Relaxed point defects in Sc2TiO5 (Cmc21)

Each is one defect in a periodic cell, named by the atoms that it adds and removes. Nearby atoms may have rearranged, and its site needn't be the most stable one. Unless it was free, the lattice is the bulk crystal's, which may come from another functional.

V in place of one Sc atom (O50Sc19Ti10V, charge +2), loosely relaxed in r2SCAN:
80
Lattice="0 -10.1408 0 0 0 10.2424 -9.6099 -5.0704 0" pbc="T T T"
O -9.609 -12.052 1.328
O -5.819 -12.046 1.324
Ti -7.711 -11.455 1.306
Ti -3.872 -11.503 1.258
O -3.785 -6.978 1.322
Ti -9.599 -6.479 1.328
Ti -5.723 -6.433 1.257
Ti -1.887 -6.381 1.306
O -7.685 -6.922 1.351
O -1.918 -1.849 1.352
O 0 -9.669 1.688
O -3.85 -9.777 1.871
O -7.731 -9.737 1.873
O -5.751 -4.708 1.871
O -1.869 -4.665 1.874
O -7.699 -12.441 3.118
O -5.738 -7.393 3.106
O -1.907 -7.368 3.119
O -9.607 -7.316 3.064
O -3.866 -2.325 3.105
Sc -9.607 -13.222 3.18
Sc -7.643 -8.157 3.212
Sc -3.822 -8.187 3.207
Sc -5.783 -3.118 3.206
Sc -1.96 -3.086 3.214
O 0 -9.608 4.607
O -7.668 -9.586 4.662
O -3.805 -9.597 4.671
O -5.804 -4.526 4.672
O -1.939 -4.515 4.663
O -9.608 -12.18 5.067
O -5.774 -12.172 5.089
Sc -7.684 -11.526 5.127
Sc -3.854 -11.534 5.133
O -7.682 -7.098 5.069
O -3.831 -7.102 5.09
Sc -9.607 -6.471 5.132
Sc -5.751 -6.464 5.134
Sc -1.921 -6.455 5.128
O -1.922 -2.026 5.069
Ti -9.609 -13.869 6.305
Ti -7.67 -8.789 6.383
Ti -3.826 -8.795 6.384
Ti -5.783 -3.723 6.384
Ti -1.938 -3.717 6.384
O -7.724 -13.324 6.499
O -5.746 -8.276 6.503
O -1.882 -8.254 6.499
O -9.607 -8.248 6.494
O -3.859 -3.205 6.503
O -7.722 -10.523 7.004
O -3.845 -10.525 6.998
O -9.608 -5.455 6.956
O -5.762 -5.453 6.998
O -1.885 -5.451 7.004
O -7.687 -7.814 8.249
O -1.917 -2.743 8.25
O -5.813 -12.897 8.288
Sc -7.72 -12.109 8.321
Sc -3.868 -12.117 8.326
O -3.79 -7.828 8.287
Sc -9.606 -7.022 8.257
Sc -5.735 -7.047 8.326
Sc -1.886 -7.037 8.32
O -9.608 -12.991 8.399
O -9.603 -5.364 9.649
O -7.718 -10.722 9.807
O -3.859 -10.704 9.785
O -1.885 -5.652 9.806
O -5.739 -5.635 9.784
V -9.605 -13.895 10.206
O -7.867 -13.345 10.229
Sc -3.822 -8.772 10.238
Sc -7.68 -8.74 10.216
O -1.735 -8.278 10.226
O -5.751 -8.156 10.208
O -9.608 -7.947 10.21
Sc -5.784 -3.703 10.238
Sc -1.926 -3.669 10.215
O -3.853 -3.085 10.21

V in place of one Sc atom (O50Sc19Ti10V, atomic moments summing to 1.9 μB), loosely relaxed in r2SCAN:
80
Lattice="0 -10.1408 0 0 0 10.2424 -9.6099 -5.0704 0" pbc="T T T"
Sc -3.806 -8.757 0
Sc -5.799 -3.684 -0.001
V -9.606 -13.834 0.067
Ti -9.6 -6.418 1.228
O -5.782 -12.033 1.349
Ti -7.698 -11.494 1.265
Ti -3.841 -11.508 1.254
O -3.821 -6.962 1.349
Ti -5.751 -6.435 1.252
Ti -1.897 -6.423 1.265
O -9.606 -12.003 1.353
O -7.673 -6.946 1.351
O -1.929 -1.877 1.35
O -9.604 -14.789 1.809
O -7.702 -9.756 1.866
O -3.837 -9.774 1.87
O -5.764 -4.703 1.869
O -1.902 -4.686 1.866
O -7.691 -12.452 3.124
O -9.608 -7.356 3.096
O -5.758 -7.397 3.115
O -1.916 -7.381 3.123
O -3.848 -2.326 3.115
Sc -9.608 -13.245 3.191
Sc -7.684 -8.17 3.201
Sc -3.835 -8.18 3.201
Sc -5.772 -3.109 3.201
Sc -1.921 -3.098 3.201
O 0 -9.595 4.636
O -7.691 -9.591 4.663
O -3.837 -9.598 4.66
O -5.775 -4.528 4.66
O -1.92 -4.52 4.662
O -9.608 -12.164 5.084
O -5.765 -12.166 5.082
Sc -7.686 -11.531 5.128
Sc -3.844 -11.537 5.124
O -7.686 -7.094 5.077
O -3.841 -7.095 5.081
Sc -9.608 -6.455 5.108
Sc -5.762 -6.467 5.123
Sc -1.919 -6.461 5.127
O -1.92 -2.024 5.077
Ti -7.694 -8.788 6.389
Ti -3.84 -8.789 6.382
Ti 0.001 -8.779 6.378
Ti -5.771 -3.717 6.381
Ti -1.916 -3.717 6.387
O -7.687 -13.337 6.477
O -9.608 -8.258 6.492
O -5.761 -8.271 6.492
O -1.919 -8.267 6.476
O -3.846 -3.2 6.492
O -7.705 -10.52 7.001
O -3.847 -10.524 6.992
O -9.608 -5.451 6.965
O -5.76 -5.453 6.991
O -1.902 -5.45 7
O -9.606 -12.939 8.234
O -7.686 -7.807 8.247
O -1.919 -2.738 8.248
O -5.785 -12.901 8.255
Sc -7.72 -12.137 8.336
Sc -3.857 -12.116 8.326
O -3.819 -7.832 8.254
Sc -1.882 -7.066 8.335
Sc -9.608 -6.993 8.317
Sc -5.746 -7.046 8.325
O -7.686 -10.701 9.782
O -3.844 -10.696 9.78
O -5.753 -5.624 9.778
O -1.913 -5.63 9.781
O -9.604 -5.529 9.761
O -7.757 -13.233 10.218
Sc -7.678 -8.752 10.229
O -1.846 -8.164 10.217
O -9.606 -8.06 10.201
O -5.749 -8.14 10.2
Sc -1.926 -3.68 10.229
O -3.854 -3.07 10.201

V in place of one Sc atom (O50Sc19Ti10V, charge -2, atomic moments summing to 3.7 μB), loosely relaxed in r2SCAN:
80
Lattice="0 -10.1408 0 0 0 10.2424 -9.6099 -5.0704 0" pbc="T T T"
Sc -3.809 -8.762 0.006
Sc -5.797 -3.682 0.006
V -9.607 -13.836 0.059
Ti -0.001 -1.356 1.238
O -9.609 -12.011 1.349
Ti -7.699 -11.513 1.267
Ti -3.847 -11.52 1.261
O -3.833 -6.967 1.349
Ti -5.751 -6.447 1.258
Ti -1.892 -6.443 1.268
O -5.772 -12.042 1.355
O -7.67 -6.949 1.352
O -1.927 -1.883 1.353
O -9.607 -14.782 1.817
O -3.842 -9.759 1.865
O -7.704 -9.741 1.855
O -5.762 -4.697 1.867
O -1.902 -4.678 1.856
O -7.69 -12.472 3.134
O -9.606 -7.377 3.115
O -5.756 -7.404 3.124
O -1.918 -7.397 3.131
O -3.846 -2.343 3.129
Sc -9.608 -13.254 3.191
Sc -7.685 -8.181 3.197
Sc -3.836 -8.192 3.203
Sc -5.77 -3.115 3.203
Sc -1.916 -3.11 3.199
O -7.689 -9.602 4.641
O -3.84 -9.61 4.645
O 0.001 -9.604 4.628
O -5.773 -4.537 4.648
O -1.921 -4.532 4.643
O -9.607 -12.161 5.083
O -5.765 -12.163 5.078
Sc -7.687 -11.524 5.127
Sc -3.841 -11.535 5.126
O -7.682 -7.085 5.074
O -3.838 -7.091 5.078
Sc -9.605 -6.458 5.11
Sc -5.76 -6.467 5.127
Sc -1.917 -6.456 5.129
O -1.919 -2.017 5.075
Ti -7.695 -8.773 6.394
Ti -3.846 -8.777 6.39
Ti -0.003 -8.768 6.386
Ti -5.768 -3.707 6.387
Ti -1.911 -3.704 6.393
O -7.688 -13.333 6.48
O -5.758 -8.262 6.494
O -1.916 -8.262 6.48
O -3.85 -3.195 6.495
O 0.001 -3.178 6.495
O -7.702 -10.538 6.989
O -3.846 -10.538 6.984
O -9.607 -5.457 6.964
O -5.758 -5.463 6.989
O -1.9 -5.467 6.992
O -9.606 -12.924 8.248
O -5.786 -12.894 8.265
Sc -7.716 -12.115 8.333
Sc -3.856 -12.106 8.325
O -7.684 -7.789 8.258
O -3.819 -7.819 8.267
Sc -9.608 -6.994 8.318
Sc -5.749 -7.04 8.324
Sc -1.887 -7.05 8.334
O -1.921 -2.723 8.257
O -7.67 -10.685 9.761
O -3.842 -10.686 9.763
O -5.755 -5.615 9.77
O -1.923 -5.616 9.765
O -9.605 -5.524 9.751
O -7.755 -13.228 10.22
Sc -7.68 -8.753 10.238
O -1.85 -8.16 10.22
O -9.606 -8.072 10.194
O -5.748 -8.139 10.199
Sc -1.925 -3.679 10.237
O -3.857 -3.076 10.194

V in place of one Sc atom (O50Sc19Ti10V, charge -1, atomic moments summing to 2.8 μB), loosely relaxed in r2SCAN:
80
Lattice="0 -10.1408 0 0 0 10.2424 -9.6099 -5.0704 0" pbc="T T T"
Sc -3.809 -8.763 0.005
Sc -5.797 -3.682 0.004
V -9.607 -13.837 0.058
Ti -0.001 -1.353 1.235
Ti -7.695 -11.505 1.267
Ti -3.844 -11.518 1.261
O -3.828 -6.965 1.349
O -0.001 -6.936 1.349
Ti -5.753 -6.44 1.253
Ti -1.891 -6.432 1.264
O -5.777 -12.041 1.354
O -7.667 -6.949 1.354
O -1.927 -1.884 1.354
O -9.609 -14.782 1.814
O -3.84 -9.764 1.868
O -7.701 -9.747 1.861
O -5.761 -4.701 1.869
O -1.9 -4.683 1.862
O -7.693 -12.461 3.132
O -9.605 -7.371 3.112
O -5.755 -7.398 3.121
O -1.918 -7.386 3.126
O -3.847 -2.338 3.131
Sc -7.683 -8.174 3.197
Sc -3.835 -8.186 3.197
Sc 0.001 -8.18 3.188
Sc -5.771 -3.112 3.202
Sc -1.918 -3.102 3.2
O -0.001 -9.599 4.635
O -7.689 -9.595 4.655
O -3.838 -9.602 4.657
O -5.774 -4.531 4.656
O -1.919 -4.525 4.655
O -9.609 -12.164 5.087
O -5.766 -12.163 5.084
Sc -7.687 -11.528 5.126
Sc -3.842 -11.539 5.123
O -7.682 -7.09 5.08
O -3.839 -7.095 5.083
Sc -9.606 -6.458 5.107
Sc -5.76 -6.465 5.123
Sc -1.918 -6.457 5.127
O -1.919 -2.019 5.081
Ti -9.607 -13.845 6.381
Ti -7.699 -8.781 6.391
Ti -3.843 -8.785 6.384
Ti -5.768 -3.711 6.387
Ti -1.917 -3.71 6.393
O -7.689 -13.336 6.478
O -9.606 -8.255 6.491
O -5.757 -8.269 6.49
O -1.92 -8.269 6.476
O -3.848 -3.197 6.493
O -7.705 -10.527 6.994
O -3.848 -10.527 6.989
O -9.606 -5.452 6.964
O -5.758 -5.458 6.99
O -1.904 -5.459 6.995
O -9.608 -12.933 8.236
O -7.682 -7.8 8.248
O -5.787 -12.896 8.26
Sc -7.719 -12.123 8.336
Sc -3.855 -12.111 8.33
O -3.819 -7.829 8.254
Sc -1.888 -7.057 8.333
Sc -9.606 -6.995 8.319
Sc -5.747 -7.043 8.324
O -1.918 -2.729 8.251
O -7.679 -10.691 9.769
O -3.843 -10.691 9.77
O -5.756 -5.619 9.773
O -1.92 -5.623 9.772
O -9.602 -5.524 9.752
O -7.756 -13.228 10.219
Sc -7.679 -8.752 10.236
O -1.849 -8.159 10.215
O -9.605 -8.068 10.193
O -5.748 -8.138 10.195
Sc -1.925 -3.678 10.234
O -3.856 -3.076 10.194

V in place of one Sc atom (O100Sc39Ti20V, charge +1, atomic moments summing to 1 μB), relaxed in r2SCAN:
160
Lattice="-5.7659 5.0704 10.2424 -7.6879 0 -10.2424 -3.8439 -10.1408 10.2424" pbc="T T T"
O -7.687 0.472 -8.491
O -7.681 0.555 -5.606
O -9.606 -2.017 -5.168
Sc -7.687 -1.377 -5.115
Ti -9.618 -3.71 -3.863
Ti -7.678 1.364 -3.865
O -7.694 -3.187 -3.76
O -9.602 1.879 -3.754
O -7.68 -0.369 -3.257
O -3.835 -0.378 -3.256
O -9.639 -5.451 -3.247
O -9.616 -2.753 -2
O -5.767 -2.75 -2.002
O -11.536 2.339 -1.999
O -7.672 2.324 -2.002
Sc -9.659 -7.048 -1.932
Sc -11.54 -1.96 -1.924
Sc -7.69 -1.965 -1.919
Sc -3.845 -1.966 -1.926
O -11.553 -0.53 -0.473
O -7.687 -0.547 -0.468
O -3.851 -0.546 -0.467
O -9.612 -5.663 -0.446
O -9.77 -8.25 -0.022
Sc -9.617 -3.691 -0.016
Sc -5.77 -3.686 -0.007
O -11.54 -3.05 -0.046
O -7.696 -3.056 -0.042
O -3.838 -3.054 -0.04
Sc -11.526 1.41 -0.014
Sc -7.674 1.389 -0.007
Sc -3.81 1.379 -0.001
O -9.606 2.022 -0.038
O -5.735 2.002 -0.038
V -11.534 -8.783 0.052
Ti -11.542 -1.344 1.249
O -7.734 -6.97 1.333
Ti -9.634 -6.393 1.296
Ti -7.694 -1.358 1.252
Ti -3.852 -1.36 1.254
O -7.672 3.2 1.35
Ti -13.447 3.697 1.25
Ti -9.587 3.714 1.254
O -11.533 -6.921 1.356
O -9.62 -1.877 1.351
O -5.766 -1.879 1.355
O -1.912 -1.855 1.352
O -11.537 3.22 1.35
O -9.625 -4.681 1.879
O -5.79 -4.702 1.866
O -11.554 0.396 1.858
O -7.685 0.377 1.863
O -3.829 0.375 1.863
O -13.441 -7.374 3.121
O -9.616 -7.37 3.124
O -11.54 -2.291 3.119
O -7.694 -2.311 3.118
O -3.843 -2.322 3.11
O -9.606 2.749 3.104
O -5.746 2.75 3.103
O -13.452 2.821 3.084
Sc -11.527 -8.153 3.207
Sc -7.695 -8.175 3.2
Sc -13.46 -3.077 3.208
Sc -9.619 -3.079 3.212
Sc -5.774 -3.106 3.198
Sc -1.926 -3.091 3.199
Sc -11.526 1.978 3.198
Sc -7.676 1.965 3.193
Sc -3.83 1.962 3.197
O -7.684 -9.592 4.654
O -13.47 -4.514 4.655
O -9.628 -4.514 4.66
O -5.779 -4.521 4.659
O -1.923 -4.513 4.655
O -3.844 0.549 4.655
O -11.546 0.556 4.652
O -7.681 0.551 4.653
O -11.526 -7.088 5.086
O -7.687 -7.093 5.08
Sc -13.453 -6.453 5.127
Sc -5.769 -6.457 5.113
Sc -9.604 -6.45 5.134
O -13.465 -2.012 5.085
O -9.616 -2.013 5.09
O -5.766 -2.026 5.08
Sc -11.54 -1.381 5.127
Sc -7.687 -1.387 5.121
Sc -3.844 -1.39 5.118
O -11.535 3.054 5.071
O -7.683 3.051 5.067
Sc -9.608 3.68 5.114
Ti -7.679 -8.788 6.376
Ti -13.47 -3.709 6.376
Ti -9.621 -3.709 6.384
Ti -5.77 -3.715 6.379
Ti -11.538 1.36 6.377
Ti -7.685 1.363 6.371
Ti -3.841 1.361 6.374
O -9.595 -8.261 6.494
O -5.758 -8.259 6.475
O -15.392 -3.184 6.475
O -11.553 -3.191 6.494
O -7.694 -3.195 6.487
O -3.848 -3.19 6.482
O -9.608 1.88 6.481
O -5.76 1.893 6.486
O -5.745 -5.456 6.997
O -13.46 -5.442 6.99
O -9.603 -5.445 6.998
O -11.543 -0.372 6.993
O -7.681 -0.368 6.988
O -3.843 -0.371 6.986
O -5.774 -2.755 8.241
O -9.628 -2.743 8.244
O -7.674 2.34 8.241
O -3.847 -7.878 8.272
O -7.642 -7.835 8.268
Sc -13.443 -7.033 8.319
Sc -9.581 -7.044 8.329
Sc -5.723 -7.048 8.31
O -13.504 -2.761 8.27
Sc -11.561 -1.974 8.326
Sc -7.699 -1.96 8.318
Sc -5.762 3.155 8.29
O -5.764 4.664 9.745
O -5.77 -5.664 9.796
O -13.441 -5.614 9.776
O -9.591 -5.624 9.775
O -11.553 -0.555 9.775
O -7.678 -0.529 9.768
O -5.609 -8.252 10.22
Sc -13.489 -3.686 10.241
Sc -9.621 -3.681 10.233
Sc -5.775 -3.69 10.223
O -11.563 -3.071 10.204
O -7.694 -3.044 10.196
Sc -7.684 1.409 10.23
O -5.762 2.138 10.206
Ti -9.583 -6.431 11.491
Ti -5.74 -6.394 11.538
Ti -11.552 -1.363 11.491
Ti -7.693 -1.343 11.487
O -7.642 -6.971 11.574
O -9.623 -1.87 11.587
O -5.773 -1.88 11.591
O -13.46 -4.693 12.107
O -9.588 -4.698 12.105
O -5.76 -4.681 12.12
O -7.668 0.395 12.101
O -11.547 -2.316 13.349
Sc -9.616 -3.095 13.429
O -7.695 -2.297 13.351
O -9.613 -4.519 14.881
O -7.681 -7.092 15.314
Sc -9.604 -6.459 15.339
O -9.616 -2.022 15.313
Sc -7.699 -1.381 15.355
Ti -9.614 -3.712 16.599
O -9.607 -5.448 17.201

Cr in place of one Ti atom (CrO50Sc20Ti9, charge +2), loosely relaxed in r2SCAN:
80
Lattice="0 -10.1408 0 0 0 10.2424 -9.6099 -5.0704 0" pbc="T T T"
Sc -9.608 -13.82 0.02
Sc -7.665 -8.748 0
Sc -1.94 -3.68 0.002
Ti -7.673 -11.491 1.255
Ti -3.853 -11.501 1.251
Ti -9.604 -6.432 1.253
Ti -5.744 -6.431 1.251
Ti -1.928 -6.421 1.256
O -9.608 -12.023 1.372
O -5.77 -12.025 1.357
O -7.686 -6.956 1.359
O -3.834 -6.955 1.358
O -1.918 -1.887 1.359
O -9.608 -14.839 1.893
O -7.671 -9.76 1.865
O -3.831 -9.768 1.859
O -5.774 -4.698 1.859
O -1.933 -4.69 1.866
O -7.69 -12.45 3.125
O -9.609 -7.363 3.139
O -5.745 -7.394 3.129
O -1.916 -7.38 3.126
O -3.862 -2.324 3.128
Sc -9.607 -13.211 3.172
Sc -7.665 -8.173 3.188
Sc -3.828 -8.195 3.199
Sc -5.779 -3.123 3.198
Sc -1.942 -3.103 3.19
O -7.725 -9.578 4.659
O -3.843 -9.609 4.657
O -5.771 -4.537 4.657
O -1.889 -4.507 4.659
O -9.603 -14.623 4.756
O -5.804 -12.203 5.144
Sc -7.702 -11.507 5.094
Sc -3.861 -11.54 5.101
O -7.681 -7.073 5.09
O -3.804 -7.136 5.149
O 0.001 -7.124 5.086
Sc -9.607 -6.5 5.059
Sc -5.745 -6.467 5.1
Sc -1.906 -6.435 5.094
O -1.925 -2.001 5.092
Ti -7.719 -8.78 6.383
Ti -3.952 -8.814 6.383
Cr 0 -8.804 6.374
Ti -5.668 -3.741 6.383
Ti -1.897 -3.708 6.384
O -7.894 -13.397 6.47
O -5.777 -8.316 6.475
O -1.709 -8.33 6.465
O -3.835 -3.246 6.475
O 0 -3.115 6.483
O -7.738 -10.517 6.974
O -3.87 -10.543 6.982
O -5.743 -5.471 6.982
O -1.868 -5.446 6.974
O -9.607 -5.264 7.029
O -9.608 -12.91 8.191
O -5.81 -12.912 8.169
O -7.681 -7.811 8.232
O -3.795 -7.844 8.166
O -1.923 -2.742 8.232
Sc -7.708 -12.081 8.33
Sc -3.859 -12.111 8.329
Sc -5.745 -7.04 8.329
Sc -1.898 -7.01 8.33
Sc -9.606 -7.07 8.376
O -7.692 -10.682 9.773
O -3.844 -10.699 9.772
O -9.605 -5.608 9.762
O -5.752 -5.628 9.772
O -1.91 -5.613 9.773
O -7.696 -13.178 10.184
Sc -3.824 -8.765 10.235
O -9.608 -8.112 10.185
O -5.742 -8.124 10.18
O -1.91 -8.107 10.184
Sc -5.782 -3.694 10.235
O -3.863 -3.053 10.182

Cr in place of one Ti atom (CrO50Sc20Ti9, charge -2), relaxed in r2SCAN:
80
Lattice="0 -10.1408 0 0 0 10.2424 -9.6099 -5.0704 0" pbc="T T T"
Ti -3.838 -11.499 1.247
Ti -5.76 -6.428 1.249
O -9.605 -12.007 1.346
Ti -7.687 -11.503 1.251
O -3.848 -6.938 1.348
Ti -9.605 -6.429 1.265
Ti -1.91 -6.434 1.251
O -5.754 -12.01 1.35
O -7.684 -6.942 1.356
O -1.923 -1.873 1.358
O -9.602 -14.837 1.866
O -7.686 -9.754 1.859
O -3.849 -9.755 1.853
O -5.755 -4.684 1.854
O -1.92 -4.686 1.859
O -7.675 -12.462 3.104
O -9.609 -7.403 3.105
O -5.77 -7.385 3.107
O -1.929 -7.393 3.103
O -3.836 -2.316 3.112
Sc -9.608 -13.256 3.215
Sc -7.694 -8.166 3.201
Sc -3.849 -8.17 3.197
Sc -5.757 -3.103 3.2
Sc -1.913 -3.098 3.203
O -7.674 -9.591 4.644
O -3.836 -9.591 4.629
O -0.004 -9.601 4.601
O -5.779 -4.524 4.63
O -1.933 -4.525 4.645
O -9.605 -12.103 5.014
O -5.756 -12.147 5.062
Sc -7.696 -11.532 5.114
Sc -3.835 -11.515 5.124
O -7.69 -7.089 5.069
O -3.847 -7.073 5.054
Sc -1.906 -6.464 5.119
Sc -5.771 -6.446 5.129
O -1.916 -2.021 5.073
Sc -9.608 -6.404 5.179
Cr -0.005 -8.737 6.324
Ti -7.679 -8.773 6.367
Ti -3.781 -8.75 6.37
Ti -5.834 -3.682 6.374
Ti -1.938 -3.706 6.37
O -7.689 -13.313 6.46
O -9.605 -8.294 6.48
O -5.775 -8.248 6.481
O -1.923 -8.246 6.465
O -3.834 -3.18 6.473
O -7.684 -10.519 6.982
O -3.815 -10.518 6.981
O -9.607 -5.47 7.008
O -1.924 -5.453 6.983
O -5.792 -5.449 6.983
O -7.686 -7.82 8.242
O -1.922 -2.754 8.238
O -9.606 -12.915 8.324
O -5.767 -12.876 8.25
Sc -7.721 -12.124 8.302
Sc -3.84 -12.099 8.298
O -3.84 -7.805 8.254
Sc -1.884 -7.056 8.305
Sc -5.769 -7.03 8.302
Sc 0 -1.926 8.283
O -7.687 -10.688 9.759
O -3.836 -10.68 9.762
O -5.764 -5.609 9.763
O -1.912 -5.619 9.76
O -0.001 -0.557 9.787
Sc -9.607 -13.83 10.227
O -7.678 -13.193 10.218
Sc -7.694 -8.753 10.226
Sc -3.846 -8.743 10.226
O -5.77 -8.116 10.2
O -1.926 -8.124 10.22
Sc -5.76 -3.672 10.227
Sc -1.915 -3.683 10.228
O 0.001 -3.057 10.212
O -3.837 -3.047 10.196

Cr in place of one Ti atom (CrO100Sc40Ti19, atomic moments summing to 1.8 μB), loosely relaxed in r2SCAN:
160
Lattice="-5.7659 5.0704 10.2424 -7.6879 0 -10.2424 -3.8439 -10.1408 10.2424" pbc="T T T"
O -7.691 0.375 -8.368
O -7.693 0.566 -5.567
O -9.607 -2.014 -5.158
Sc -7.686 -1.368 -5.124
Ti -9.608 -3.707 -3.859
Cr -7.69 1.363 -3.881
O -7.689 -3.167 -3.755
O -9.555 1.867 -3.771
O -3.853 -0.375 -3.252
O -9.606 -5.441 -3.248
O -7.685 -0.318 -3.249
O -9.608 -2.735 -2
O -5.767 -2.736 -2.001
O -11.516 2.312 -2.012
O -7.689 2.289 -1.989
Sc -9.615 -7.036 -1.92
Sc -11.535 -1.965 -1.915
Sc -3.84 -1.964 -1.918
Sc -7.687 -1.939 -1.915
O -9.612 -5.613 -0.467
O -11.532 -0.545 -0.462
O -7.686 -0.544 -0.455
O -3.842 -0.545 -0.465
Sc -11.537 -8.749 -0.001
O -9.615 -8.119 -0.042
Sc -9.607 -3.675 -0.002
Sc -5.769 -3.678 -0.004
O -11.531 -3.046 -0.038
O -7.687 -3.041 -0.043
O -3.843 -3.05 -0.043
Sc -11.524 1.393 0.001
Sc -7.688 1.391 0.003
Sc -3.853 1.392 0.001
O -9.609 2.024 -0.029
O -5.768 2.024 -0.027
Ti -9.613 -6.424 1.254
Ti -11.531 -1.353 1.261
Ti -7.684 -1.353 1.263
Ti -3.842 -1.356 1.256
Ti -13.454 3.714 1.255
Ti -9.609 3.716 1.259
O -11.533 -6.945 1.358
O -7.693 -6.946 1.361
O -9.609 -1.872 1.365
O -5.763 -1.876 1.363
O -1.921 -1.877 1.36
O -11.533 3.198 1.363
O -7.687 3.2 1.37
O -9.61 -4.69 1.868
O -5.769 -4.691 1.869
O -11.532 0.381 1.874
O -7.686 0.377 1.883
O -3.842 0.377 1.872
O -9.616 -7.379 3.121
O -11.532 -2.313 3.125
O -7.686 -2.319 3.122
O -3.84 -2.317 3.122
O -13.452 2.763 3.123
O -9.607 2.756 3.126
O -5.758 2.755 3.128
Sc -11.532 -8.175 3.207
Sc -7.697 -8.169 3.203
Sc -13.455 -3.099 3.204
Sc -9.61 -3.102 3.203
Sc -5.763 -3.104 3.202
Sc -1.917 -3.099 3.203
Sc -11.531 1.974 3.204
Sc -7.683 1.971 3.205
Sc -3.836 1.971 3.203
O -7.699 -9.593 4.658
O -13.452 -4.523 4.657
O -9.62 -4.524 4.657
O -5.769 -4.525 4.659
O -1.92 -4.517 4.662
O -7.686 0.547 4.66
O -3.839 0.546 4.658
O -11.539 0.553 4.66
O -11.532 -7.104 5.101
O -7.698 -7.095 5.092
Sc -13.444 -6.463 5.122
Sc -9.621 -6.462 5.123
Sc -5.774 -6.463 5.124
O -13.456 -2.02 5.086
O -9.611 -2.023 5.086
O -5.765 -2.023 5.084
Sc -11.533 -1.387 5.124
Sc -7.689 -1.393 5.121
Sc -3.843 -1.394 5.12
O -7.681 3.05 5.089
O -11.531 3.058 5.085
Sc -9.606 3.68 5.122
Ti -7.709 -8.786 6.378
Ti -13.459 -3.718 6.379
Ti -9.614 -3.721 6.38
Ti -5.767 -3.717 6.381
Ti -11.537 1.365 6.38
Ti -7.686 1.355 6.38
Ti -3.826 1.352 6.377
O -9.66 -8.275 6.472
O -5.778 -8.273 6.484
O -15.38 -3.194 6.484
O -11.535 -3.194 6.485
O -7.69 -3.198 6.484
O -3.843 -3.194 6.488
O -9.61 1.877 6.486
O -5.753 1.865 6.483
O -13.451 -5.452 6.992
O -9.613 -5.454 6.994
O -5.768 -5.45 6.993
O -11.537 -0.369 6.993
O -7.685 -0.378 6.992
O -3.833 -0.377 6.99
O -7.707 -7.827 8.233
O -3.853 -7.821 8.24
O -13.46 -2.752 8.241
O -9.615 -2.753 8.241
O -5.769 -2.752 8.243
O -7.681 2.32 8.24
Sc -13.43 -7.048 8.325
Sc -9.637 -7.048 8.327
Sc -5.779 -7.04 8.322
Sc -11.538 -1.966 8.322
Sc -7.693 -1.969 8.324
Sc -5.756 3.103 8.321
O -13.446 -5.619 9.779
O -9.618 -5.619 9.78
O -5.767 -5.616 9.776
O -11.536 -0.545 9.776
O -7.69 -0.547 9.778
O -5.765 4.524 9.777
O -5.773 -8.119 10.2
Sc -13.458 -3.682 10.24
Sc -9.614 -3.681 10.242
Sc -5.767 -3.678 10.243
O -11.536 -3.047 10.202
O -7.691 -3.048 10.204
Sc -7.685 1.39 10.241
O -5.761 2.021 10.198
Ti -9.608 -6.425 11.503
Ti -5.762 -6.424 11.498
Ti -11.538 -1.355 11.498
Ti -7.692 -1.354 11.5
O -7.685 -6.942 11.606
O -9.616 -1.873 11.605
O -5.768 -1.871 11.606
O -13.458 -4.69 12.114
O -9.608 -4.689 12.115
O -5.764 -4.69 12.113
O -7.687 0.38 12.114
O -5.761 -7.38 13.363
Sc -9.613 -3.098 13.446
O -11.538 -2.314 13.366
O -7.69 -2.312 13.366
O -9.614 -4.523 14.901
O -7.678 -7.098 15.335
O -9.615 -2.02 15.329
Sc -9.602 -6.461 15.367
Sc -7.69 -1.387 15.367
Ti -9.617 -3.714 16.621
O -9.608 -5.447 17.235
